Relaxed point defects in PdK2C2 (P-3m1)

Each is one defect in a periodic cell, named by the atoms that it adds and removes. Nearby atoms may have rearranged, and its site needn't be the most stable one. Unless it was free, the lattice is the bulk crystal's, which may come from another functional.

C in place of one Pd atom (C21K20Pd9, charge -2), loosely relaxed in r2SCAN:
50
Lattice="7.6701 -4.4283 -5.2601 5.1134 8.8567 -5.2601 10.2268 0 5.2601" pbc="T T T"
C 12.878 4.874 -7.948
C 17.894 4.436 -7.276
C 10.243 -0.089 -7.121
C 12.769 4.298 -6.839
K 12.732 1.371 -6.641
K 10.3 5.894 -6.647
Pd 17.984 4.425 -5.281
Pd 7.652 4.487 -5.277
Pd 10.189 -0.185 -5.174
Pd 12.685 4.128 -4.893
K 7.621 -1.854 -4.401
K 20.955 3.316 -4.051
K 7.146 7.66 -4.084
K 15.429 2.925 -3.787
K 12.811 7.327 -3.761
K 12.756 -1.514 -3.699
K 5.094 2.947 -3.735
K 10.088 2.785 -3.622
C 5.11 -0.026 -3.281
C 15.378 -0.014 -3.285
C 18.011 4.432 -3.28
C 7.612 4.471 -3.282
C 10.178 -0.139 -3.209
C 12.711 4.311 -2.962
C 5.014 -0.037 -2.019
C 10.265 0.009 -1.952
C 15.405 0.027 -2.02
C 7.618 4.363 -2.022
C 17.945 4.467 -2.017
K 15.423 -2.98 -1.787
C 12.764 4.54 -1.726
K 10.128 5.945 -1.661
K 15.358 5.944 -1.664
K 7.637 1.255 -1.566
K 2.406 1.377 -1.641
K 18.059 1.534 -1.627
K 12.806 1.544 -1.477
K 10.165 -2.888 -1.44
Pd 5.001 -0.042 -0.013
Pd 15.4 0.022 -0.027
Pd 10.286 0.075 -0.007
Pd 7.66 4.343 -0.023
Pd 12.848 4.674 0.208
K 10.31 3.016 1.348
K 12.797 -1.475 1.408
C 10.239 0.044 1.93
C 5.028 -0.043 1.982
C 12.852 4.576 2.163
C 10.183 -0.063 3.254
C 10.134 -0.162 4.558

C in place of one Pd atom (C21K20Pd9, charge +1, atomic moments summing to 0.6 μB), relaxed in r2SCAN:
50
Lattice="7.6701 -4.4283 -5.2601 5.1134 8.8567 -5.2601 10.2268 0 5.2601" pbc="T T T"
C 12.784 4.429 -9.177
C 12.791 4.426 -7.868
C 10.216 -0.005 -7.257
C 17.913 4.422 -7.261
K 10.17 5.926 -6.76
K 12.78 1.404 -6.735
Pd 12.786 4.424 -5.735
Pd 17.931 4.415 -5.264
Pd 7.651 4.454 -5.265
Pd 10.209 -0.008 -5.119
K 12.712 7.345 -3.859
K 12.795 -1.468 -3.75
K 5.127 2.939 -3.806
K 15.342 2.941 -3.839
K 20.435 2.941 -3.788
K 10.219 2.971 -3.814
K 7.66 -1.451 -3.716
K 7.665 7.392 -3.746
C 12.797 4.424 -3.592
C 5.128 -0.003 -3.264
C 15.348 -0.004 -3.266
C 17.908 4.422 -3.267
C 7.66 4.451 -3.267
C 10.217 0.003 -2.958
C 12.799 4.428 -2.314
C 5.106 0.009 -2
C 15.356 -0.021 -2.002
C 7.67 4.436 -2.003
C 17.886 4.433 -2.003
C 10.22 0.007 -1.679
K 15.353 5.882 -1.553
K 15.348 -2.961 -1.521
K 2.58 1.491 -1.48
K 12.794 1.458 -1.455
K 17.887 1.49 -1.466
K 10.22 5.899 -1.519
K 10.305 -2.915 -1.414
K 7.673 1.492 -1.43
Pd 12.804 4.442 -0.152
Pd 5.084 0.016 -0.002
Pd 15.361 -0.024 -0.002
Pd 7.673 4.431 -0.004
Pd 10.225 0.004 0.463
K 12.843 -1.496 1.49
K 10.233 3.027 1.467
C 5.1 0.011 1.995
C 12.796 4.436 1.986
C 10.224 0.005 2.596
C 10.231 0.002 3.905
C 10.227 0.002 5.254

C in place of one Pd atom (C21K20Pd9, charge -1, atomic moments summing to 0.6 μB), relaxed in r2SCAN:
50
Lattice="7.6701 -4.4283 -5.2601 5.1134 8.8567 -5.2601 10.2268 0 5.2601" pbc="T T T"
C 12.884 4.838 -7.973
C 17.887 4.429 -7.287
C 10.225 -0.111 -7.104
C 12.792 4.305 -6.841
K 12.731 1.371 -6.644
K 10.307 5.883 -6.646
Pd 17.972 4.437 -5.292
Pd 7.663 4.496 -5.286
Pd 10.171 -0.179 -5.155
Pd 12.729 4.161 -4.891
K 7.592 -1.807 -4.341
K 20.915 3.308 -4.025
K 7.202 7.625 -4.048
K 15.442 2.908 -3.813
K 5.112 2.951 -3.753
K 12.783 7.333 -3.786
K 12.758 -1.516 -3.722
K 10.096 2.822 -3.674
C 5.122 -0.026 -3.293
C 15.367 -0.031 -3.296
C 18.006 4.43 -3.29
C 7.618 4.468 -3.291
C 10.171 -0.115 -3.193
C 12.733 4.339 -2.955
C 5.039 -0.047 -2.031
C 15.399 0.016 -2.032
C 7.618 4.36 -2.032
C 17.951 4.466 -2.027
C 10.267 0.017 -1.941
K 15.379 -2.977 -1.761
C 12.764 4.553 -1.716
K 10.123 5.944 -1.653
K 7.623 1.291 -1.578
K 2.47 1.362 -1.622
K 18.041 1.538 -1.624
K 15.368 5.882 -1.596
K 12.835 1.557 -1.501
K 10.177 -2.91 -1.444
Pd 5.003 -0.039 -0.025
Pd 15.387 0.029 -0.039
Pd 10.284 0.101 0.011
Pd 7.648 4.347 -0.034
Pd 12.826 4.646 0.225
K 12.83 -1.492 1.404
K 10.285 3.044 1.352
C 10.203 0.097 1.942
C 5.034 -0.045 1.971
C 12.837 4.538 2.177
C 10.169 -0.053 3.251
C 10.115 -0.212 4.552
